Relaxed surfaces of BaY2Bi2O (P4/mmm)

Miller indices refer to the conventional cell with roughly a = 4.6 Å, c = 8.1 Å. A slab's termination, or an adsorbate's site, needn't be the most stable one. Unless it was free, the lattice is the bulk crystal's, which may come from another functional.

A (001) slab (4 Ba, 8 Bi, 4 O and 8 Y atoms), relaxed in r2SCAN+rVV10:
24
Lattice="6.5934 0 0 0 6.5934 0 0 0 31.8957" pbc="T T F"
Ba 0 0 8.641
Bi 3.297 0 9.673
Bi 0 3.297 9.673
O 0 0 11.723
Y 1.664 1.664 11.877
Y 4.93 1.664 11.877
Y 1.664 4.93 11.877
Y 4.93 4.93 11.877
O 3.297 3.297 11.963
Bi 3.297 0 14.086
Bi 0 3.297 14.086
Ba 3.297 3.297 15.876
Ba 0 0 16.02
Bi 3.297 0 17.809
Bi 0 3.297 17.809
O 0 0 19.932
Y 1.633 1.633 20.019
Y 4.96 1.633 20.019
Y 1.633 4.96 20.019
Y 4.96 4.96 20.019
O 3.297 3.297 20.172
Bi 3.297 0 22.223
Bi 0 3.297 22.223
Ba 3.297 3.297 23.255

A (001) slab (2 Ba, 4 Bi, 2 O and 4 Y atoms), relaxed in r2SCAN+rVV10 with the first 6 atoms held:
12
Lattice="4.6622 0 0 0 4.6622 0 0 0 30.0771" pbc="T T F"
O 0 0 11.924
Y 2.331 0 11.924
Y 0 2.331 11.924
Bi 2.331 2.331 14.129
Ba 0 0 15.948
Bi 2.331 2.331 17.766
Ba 0 0 8.471
Bi 2.331 2.331 9.571
O 0 0 19.903
Y 2.331 0 20.026
Y 0 2.331 20.026
Bi 2.331 2.331 22.134
